Relaxed surfaces of V2SiO5 (P-1)

Miller indices refer to the conventional cell with roughly a = 7.4 Å, b = 8.2 Å, c = 5.8 Å, alpha = 90.0°, beta = 101.1°, gamma = 106.0°. A slab's termination, or an adsorbate's site, needn't be the most stable one. Unless it was free, the lattice is the bulk crystal's, which may come from another functional.

A (010) slab (40 O, 8 Si and 16 V atoms), relaxed in r2SCAN:
64
Lattice="5.7959 0 0 -1.4783 7.3234 0 0 0 29.4076" pbc="T T F"
O -0.774 4.299 7.291
O 2.271 4.248 7.366
V 0.777 5.252 7.795
O 1.889 7.004 7.903
Si 3.676 3.866 8.086
O -0.715 6.844 8.349
O 3.686 2.225 8.368
V 4.958 0.668 8.482
V 2.201 0.895 8.748
O 0.599 2.058 9.055
O 3.682 4.614 9.562
O 0.612 4.657 9.706
V -0.778 6.015 10.149
Si 0.609 3.126 10.304
O 3.425 7.318 10.35
O 2.242 0.046 10.455
O 1.948 2.845 11.196
O 5.089 2.929 11.267
Si 2.134 7.137 11.322
V 3.491 4.219 11.442
O 2.137 5.615 11.929
O -0.931 5.632 12.059
O 3.61 0.883 12.548
O 0.598 0.762 13.011
V 2.058 2.084 13.081
V 4.979 2.217 13.111
O 3.387 3.531 13.262
Si -0.877 6.503 13.436
O 0.716 3.473 13.659
V 2.017 4.98 13.806
O 3.596 6.138 14.338
O 0.463 6.201 14.315
O 2.224 1.838 15.094
O 4.887 1.901 15.07
V 0.67 3.059 15.603
O 1.971 4.566 15.75
Si 3.564 1.536 15.973
O -0.7 4.508 16.147
V 3.504 5.822 16.298
V 0.629 5.955 16.327
O 2.089 7.277 16.398
O -0.923 7.156 16.861
O 3.618 2.407 17.35
O 0.551 2.424 17.48
V 4.992 3.819 17.966
Si 0.553 0.902 18.087
O 3.394 5.11 18.142
O 0.739 5.193 18.213
O 1.924 0.67 18.954
O 5.058 0.721 19.059
Si 2.078 4.912 19.105
V 3.465 2.023 19.26
O 2.075 3.381 19.703
O 4.802 3.425 19.847
O 2.088 5.981 20.354
V 0.486 7.144 20.661
V 5.003 0.047 20.927
O -0.998 5.814 21.041
O 3.402 1.195 21.06
Si 4.807 4.173 21.323
O 0.798 1.035 21.506
V 1.911 2.787 21.614
O 0.416 3.791 22.042
O 3.461 3.74 22.118

A (100) slab (40 O, 8 Si and 16 V atoms), relaxed in r2SCAN:
64
Lattice="5.7959 0 0 0.0507 8.102 0 0 0 27.2927" pbc="T T F"
O 0.779 7.028 7.396
O 3.672 7.112 7.402
O 0.75 2.694 7.519
O 3.627 3.334 7.512
V 0.813 0.779 7.671
V 3.691 5.254 7.662
O 4.94 0.994 8.601
O 2.041 5.043 8.628
O 5.275 5.043 8.63
O 2.374 0.984 8.677
V 5.055 3.008 8.736
Si 0.763 6.043 8.662
Si 3.72 8.091 8.672
V 2.159 3.028 8.774
O 0.728 6.891 10.06
O 3.714 7.233 10.064
O 0.676 2.754 10.177
O 3.623 3.304 10.161
V 2.181 7.06 11.379
V 5.082 7.078 11.503
O 2.011 0.949 11.606
Si 0.678 1.878 11.554
Si 3.657 4.133 11.567
O 2.321 5.072 11.647
O 5.14 0.929 11.674
O 4.991 5.097 11.675
O 0.652 2.914 12.837
O 3.709 3.057 12.791
O 0.818 6.884 12.846
O 3.504 7.288 12.829
V 0.765 4.898 12.946
V 3.546 1.119 12.985
V 5.09 2.863 14.308
V 2.125 7.186 14.347
O 2.072 5.199 14.447
O 4.926 0.925 14.502
O 2.187 1.068 14.456
O 5.182 4.796 14.464
O 3.495 3.052 15.619
O 0.569 7.012 15.646
O 3.695 6.987 15.618
Si 2.162 2.103 15.739
O 0.829 3.033 15.687
Si 5.029 7.951 15.726
V 3.604 5.005 15.79
V 0.709 5.024 15.914
O 5.012 0.677 17.132
O 2.164 1.227 17.116
O 4.972 4.85 17.229
O 2.162 5.193 17.233
V 0.68 0.954 18.518
V 3.581 0.973 18.557
O 0.465 2.997 18.616
Si 4.966 3.993 18.621
Si 2.127 6.041 18.631
O 3.695 2.988 18.692
O 0.849 7.041 18.665
O 3.411 7.04 18.663
V 2.027 3.203 19.622
V 4.995 6.83 19.631
O 5.008 0.648 19.781
O 2.089 1.287 19.774
O 5.015 4.971 19.891
O 2.111 5.056 19.897

A (011) slab (60 O, 12 Si and 24 V atoms), relaxed in r2SCAN:
96
Lattice="7.4711 0 0 -1.0022 9.9409 0 0 0 29.154" pbc="T T F"
O 6.374 3.786 7.437
O 1.711 4.181 8.004
V 5.035 2.662 8.256
O 3.552 1.54 8.432
O 2.682 6.645 8.449
V 5.869 5.297 8.549
V 0.355 3.091 8.598
O 4.183 4.427 8.627
Si 2.693 5.083 8.893
O 6.322 1.819 9.136
O 5.716 7.067 9.094
V 2.195 8.026 9.565
O -0.425 4.465 9.838
O -0.847 9.475 9.813
Si 2.924 1.41 9.916
O 1.38 1.938 9.897
O 0.585 7.324 10.215
Si 6.504 7.936 10.195
O 2.115 9.789 10.436
O 2.368 4.96 10.503
V 7.197 1.085 10.75
O 3.769 2.338 10.99
O 3.221 7.511 11.161
Si 6.574 4.306 11.393
O 5.07 4.979 11.455
O 5.548 0.206 11.719
V 1.613 6.391 11.654
O 5.949 7.77 11.739
O 6.499 2.739 11.782
V 3.428 3.976 12.001
O 0.135 5.179 12.305
V 2.867 9.139 12.262
O 0.726 0.635 12.457
V 4.477 6.609 12.469
V 4.909 1.785 12.64
O 1.851 3.044 12.933
O 1.353 7.925 12.943
O 2.806 5.543 12.981
V 5.724 9.316 13.067
O 3.254 0.81 13.213
Si 1.752 1.475 13.4
O 4.553 3.437 13.649
O 4.091 8.232 13.554
V 1.192 4.627 13.896
O 5.925 0.851 14.197
O 5.309 5.931 14.165
Si 0.799 7.832 14.474
O -0.754 8.343 14.475
O 6.956 3.858 14.677
Si 5.403 4.369 14.678
O 1.279 1.409 14.955
O 0.893 6.27 14.987
V 5.01 7.574 15.256
O 1.649 8.765 15.503
O 2.111 3.969 15.598
Si 5.453 0.786 15.752
O 3.95 1.45 15.939
V 0.478 2.885 16.085
O 4.849 4.276 16.209
O 3.396 6.658 16.171
O 4.351 9.157 16.219
V 2.295 0.475 16.512
O 6.479 1.625 16.696
V 1.725 5.592 16.683
O 6.067 7.022 16.847
V 3.335 3.062 16.89
V 2.774 8.225 17.151
O 1.656 2.054 17.433
O 0.253 4.431 17.413
O -0.297 9.462 17.37
V 4.589 5.81 17.498
O 1.132 7.222 17.697
Si -0.372 7.895 17.759
O 2.981 4.69 17.991
O 2.433 9.863 18.162
V 0.007 1.175 18.402
O 3.834 7.241 18.649
O 4.087 2.412 18.716
O 5.617 4.877 18.937
Si -0.302 4.265 18.957
Si 4.28 0.85 19.236
O 5.825 0.322 19.255
O 7.049 2.726 19.339
O 6.627 7.736 19.314
V 4.007 4.176 19.587
O 0.883 0.441 20.016
O 0.485 5.134 20.058
Si 3.509 7.118 20.259
O 2.019 7.773 20.525
V 0.333 6.904 20.603
V 5.847 9.11 20.554
O 3.653 0.72 20.72
O 3.521 5.556 20.704
V 1.167 9.539 20.896
O 4.491 8.02 21.148
O -0.172 8.415 21.716
